Relaxed structures: I-42d CuInTe2(110) on Aea2 Si2CN4(100)

2 cells of CuInTe2(110) on 3 of Si2CN4(100), with [1-11] along [011]; the film is strained by −2.8% and −4.6% in the plane and +3.5% along its normal. The learned potential PET-MAD placed the film on the substrate, for up to three pairs of terminations. DFT then relaxed up to 6 Å on each side of the interface, with the rest of the substrate held and the rest of the film rigid, and the same atoms of each slab alone.

The interface (21 C, 22 Cu, 22 In, 84 N, 42 Si and 44 Te atoms), relaxed in r2SCAN+rVV10:
235
Lattice="-2.4176 6.9684 0 -12.0878 -6.9684 0 0 0 56" pbc="T T F"
N -12.821 -4.288 6.694
N -7.986 -4.288 6.694
N -5.568 2.68 6.694
N -12.619 0.836 7.12
N -7.784 0.836 7.12
N -2.949 0.836 7.12
Si -9.476 -4.636 7.188
N -12.24 -1.544 7.181
N -7.405 -1.544 7.181
C -12.375 -0.365 7.15
C -7.54 -0.365 7.15
C -2.705 -0.365 7.15
Si -7.058 2.332 7.188
Si -2.223 2.332 7.188
N -4.987 5.425 7.181
Si -12.109 -3.179 7.71
Si -7.274 -3.179 7.71
Si -4.857 3.79 7.71
N -10.425 -3.472 7.986
N -8.007 3.497 7.986
N -3.172 3.497 7.986
N -12.825 -3.228 9.326
N -7.99 -3.228 9.326
N -5.573 3.741 9.326
Si -9.669 -2.867 9.445
Si -7.252 4.102 9.445
Si -2.417 4.102 9.445
N -9.941 -1.205 9.628
N -5.106 -1.205 9.628
N -2.688 5.763 9.628
C -9.887 -0.038 9.927
C -5.052 -0.038 9.927
C -0.217 -0.038 9.927
N -12.316 -5.837 10.214
N -9.898 1.131 10.214
N -5.063 1.131 10.214
Si -12.084 -4.181 10.553
Si -9.666 2.788 10.553
Si -4.831 2.788 10.553
N -10.416 -3.779 10.713
N -7.999 3.19 10.713
N -3.163 3.19 10.713
N -12.825 -3.801 12.064
N -7.989 -3.801 12.064
N -5.572 3.167 12.064
Si -9.665 -4.153 12.218
Si -7.247 2.816 12.218
Si -2.412 2.816 12.218
N -12.362 1.196 12.603
N -7.527 1.196 12.603
N -2.692 1.196 12.603
C -12.33 0 12.744
C -7.495 0 12.744
C -2.66 0 12.744
N -12.362 -1.196 12.885
N -7.527 -1.196 12.885
N -2.692 -1.196 12.885
Si -12.082 -2.816 13.27
Si -7.247 -2.816 13.27
Si -4.83 4.153 13.27
N -10.407 -3.167 13.424
N -5.572 -3.167 13.424
N -3.154 3.801 13.424
N -12.825 -3.167 14.787
N -7.989 -3.167 14.787
N -5.572 3.801 14.787
Si -9.665 -2.816 14.942
Si -7.247 4.153 14.942
Si -2.412 4.153 14.942
N -9.944 -1.196 15.326
N -5.109 -1.196 15.326
N -2.692 5.772 15.326
C -9.913 0 15.467
C -5.077 0 15.467
C -0.242 0 15.467
N -12.362 -5.772 15.608
N -9.944 1.196 15.608
N -5.109 1.196 15.608
Si -12.082 -4.153 15.993
Si -7.247 -4.153 15.993
Si -4.83 2.816 15.993
N -10.407 -3.801 16.147
N -7.989 3.167 16.147
N -3.154 3.167 16.147
N -12.825 -3.801 17.511
N -7.989 -3.801 17.511
N -5.572 3.167 17.511
Si -9.665 -4.153 17.665
Si -7.247 2.816 17.665
Si -2.412 2.816 17.665
N -12.362 1.196 18.049
N -7.527 1.196 18.049
N -2.692 1.196 18.049
C -12.33 0 18.191
C -7.495 0 18.191
C -2.66 0 18.191
N -12.362 -1.196 18.332
N -7.527 -1.196 18.332
N -2.692 -1.196 18.332
Si -12.082 -2.816 18.716
Si -7.247 -2.816 18.716
Si -4.83 4.153 18.716
N -10.407 -3.167 18.871
N -5.572 -3.167 18.871
N -3.154 3.801 18.871
N -12.816 -3.199 20.227
N -5.576 3.77 20.226
N -7.98 -3.166 20.257
Si -9.66 -2.834 20.397
Si -7.259 4.071 20.414
Si -2.408 4.082 20.395
N -12.214 -5.857 20.703
N -5.074 1.105 20.666
N -9.944 -1.229 20.824
C -5.067 -0.096 20.775
C -0.182 -0.09 20.791
N -5.123 -1.293 20.874
C -9.95 -0.028 20.871
N -10.032 1.172 20.912
N -2.71 5.682 20.87
Si -12.045 -4.29 21.313
Si -4.819 2.656 21.294
Si -9.694 2.744 21.431
N -3.152 3.001 21.5
N -10.404 -3.841 21.586
N -8 3.027 21.581
N -12.85 -4.146 22.842
N -7.363 0.672 22.906
N -2.628 0.7 22.922
Si -2.411 2.378 22.916
N -5.529 2.832 22.856
N -8.006 -3.983 23.02
Si -7.193 2.375 22.982
Si -9.699 -4.326 23.094
N -12.353 0.935 23.139
C -12.275 -0.259 23.232
N -12.241 -1.468 23.313
C -7.1 -0.454 23.254
C -2.391 -0.423 23.295
N -6.818 -1.586 23.557
N -4.554 5.417 23.624
Si -12.127 -3.03 23.931
Si -6.934 -3.172 24.149
Si -4.73 3.79 24.086
N -3.146 3.113 24.282
N -10.583 -3.564 24.361
N -7.89 2.997 24.402
Te -1.929 3.702 25.841
Te -5.21 0.467 25.987
In -6.312 3.18 25.962
Te -12.355 0.189 26.318
In -10.171 -4.044 26.39
Te -7.743 -2.808 26.547
Cu -2.464 6 26.715
Cu -7.344 -0.369 26.906
Te -1.594 0.266 28.28
In -4.341 -0.384 28.444
Cu -1.69 2.792 28.398
Te -8.87 0.641 28.571
Cu -9.005 3.164 28.585
Te -11.473 -3.246 28.714
Te -6.581 3.815 28.668
In -11.393 -0.463 28.775
Te -2.931 3.655 30.552
Te -7.865 -3.19 30.684
Cu -10.254 -3.973 30.828
Cu -5.37 3.023 30.812
In -3.055 6.43 30.79
In -7.775 -0.428 30.877
Te -5.191 0.504 30.966
Te -12.581 0.49 31.071
Te -11.297 -3.014 32.929
Te -6.462 3.954 32.929
Cu -11.46 -0.491 33.077
Cu -4.207 -0.491 33.077
In -9.056 3.003 33.083
In -1.803 3.003 33.083
Te -9.051 0.233 33.243
Te -1.798 0.233 33.243
Te -12.674 0.234 35.198
Te -5.421 0.234 35.198
In -10.268 -3.963 35.357
Cu -7.831 -0.492 35.358
In -5.433 3.005 35.357
Cu -2.996 6.477 35.358
Te -7.673 -3.014 35.508
Te -2.838 3.954 35.508
Te -8.879 0.47 37.472
Te -1.627 0.47 37.472
In -11.473 -0.481 37.626
In -4.221 -0.481 37.626
Cu -9.043 2.993 37.62
Cu -1.79 2.993 37.62
Te -11.468 -3.252 37.786
Te -6.633 3.717 37.786
Te -7.839 -3.251 39.741
Te -3.004 3.718 39.741
Cu -10.249 -3.976 39.901
In -7.85 -0.479 39.9
Cu -5.414 2.992 39.901
In -3.015 6.489 39.9
Te -12.508 0.47 40.052
Te -5.255 0.47 40.052
Te -11.297 -3.015 42.015
Te -6.462 3.954 42.015
Cu -11.46 -0.491 42.164
Cu -4.207 -0.491 42.164
In -9.056 3.003 42.169
In -1.803 3.003 42.169
Te -9.051 0.233 42.329
Te -1.798 0.233 42.329
Te -12.674 0.234 44.285
Te -5.421 0.234 44.285
In -10.298 -3.967 44.427
Cu -7.836 -0.51 44.432
In -5.462 3.001 44.427
Cu -3.001 6.458 44.432
Te -7.691 -3.043 44.631
Te -2.856 3.925 44.631
Te -8.857 0.581 46.494
Te -1.605 0.581 46.494
In -11.398 -0.456 46.688
In -4.145 -0.456 46.688
Te -11.527 -3.238 46.813
Te -6.692 3.73 46.813
Cu -6.811 -3.808 46.959
Cu -1.975 3.16 46.959
Cu -9.817 -4.297 48.292
In -7.471 -0.998 48.29
Cu -4.982 2.671 48.292
In -2.636 5.97 48.29
Te -12.444 0.308 49.16
Te -5.191 0.308 49.16
Te -7.723 -3.46 49.331
Te -2.888 3.509 49.331

The strained slab of I-42d CuInTe2(110) alone (22 Cu, 22 In and 44 Te atoms), relaxed in r2SCAN+rVV10:
88
Lattice="-2.4176 6.9684 0 -12.0878 -6.9684 0 0 0 38.4" pbc="T T F"
Te -7.414 -3.031 7.515
Te -2.579 3.937 7.515
Te -12.485 0.236 7.649
Te -5.232 0.236 7.649
In -9.61 -4.155 8.543
Cu -7.371 -0.763 8.512
In -4.775 2.813 8.543
Cu -2.536 6.205 8.513
Cu -6.805 -3.892 9.849
Cu -1.97 3.077 9.848
Te -8.9 0.496 10.014
Te -1.647 0.496 10.014
In -11.463 -0.588 10.111
In -4.211 -0.588 10.111
Te -11.545 -3.344 10.346
Te -6.709 3.624 10.347
Te -7.805 -3.24 12.18
Te -2.969 3.728 12.179
Cu -10.219 -3.996 12.417
In -7.83 -0.466 12.405
Cu -5.383 2.972 12.417
In -2.995 6.503 12.405
Te -12.475 0.443 12.531
Te -5.222 0.443 12.531
Te -11.288 -3.021 14.501
Te -6.453 3.947 14.501
Cu -11.451 -0.498 14.649
Cu -4.198 -0.498 14.649
In -9.046 2.997 14.655
In -1.794 2.997 14.655
Te -9.041 0.226 14.814
Te -1.789 0.226 14.814
Te -12.665 0.227 16.77
Te -5.412 0.227 16.77
In -10.258 -3.97 16.928
Cu -7.822 -0.499 16.93
In -5.423 2.998 16.928
Cu -2.987 6.47 16.93
Te -7.663 -3.021 17.08
Te -2.828 3.948 17.08
Te -8.87 0.463 19.044
Te -1.617 0.463 19.044
In -11.464 -0.488 19.198
In -4.211 -0.488 19.198
Cu -9.033 2.986 19.192
Cu -1.781 2.986 19.192
Te -11.459 -3.258 19.357
Te -6.624 3.71 19.357
Te -7.83 -3.257 21.313
Te -2.994 3.711 21.313
Cu -10.239 -3.983 21.473
In -7.841 -0.486 21.471
Cu -5.404 2.986 21.473
In -3.006 6.482 21.471
Te -12.498 0.464 21.623
Te -5.246 0.463 21.623
Te -11.288 -3.021 23.587
Te -6.453 3.947 23.587
Cu -11.451 -0.498 23.735
Cu -4.198 -0.498 23.735
In -9.046 2.997 23.741
In -1.794 2.997 23.741
Te -9.041 0.226 23.901
Te -1.789 0.226 23.901
Te -12.665 0.227 25.856
Te -5.412 0.227 25.856
In -10.288 -3.974 25.999
Cu -7.827 -0.517 26.004
In -5.453 2.994 25.999
Cu -2.992 6.451 26.004
Te -7.682 -3.05 26.202
Te -2.847 3.919 26.202
Te -8.848 0.575 28.066
Te -1.595 0.575 28.066
In -11.388 -0.462 28.26
In -4.135 -0.462 28.26
Te -11.518 -3.245 28.385
Te -6.683 3.724 28.385
Cu -6.801 -3.815 28.531
Cu -1.966 3.154 28.531
Cu -9.808 -4.304 29.864
In -7.462 -1.005 29.862
Cu -4.973 2.665 29.864
In -2.627 5.964 29.862
Te -12.434 0.301 30.732
Te -5.181 0.301 30.732
Te -7.713 -3.466 30.902
Te -2.878 3.502 30.902
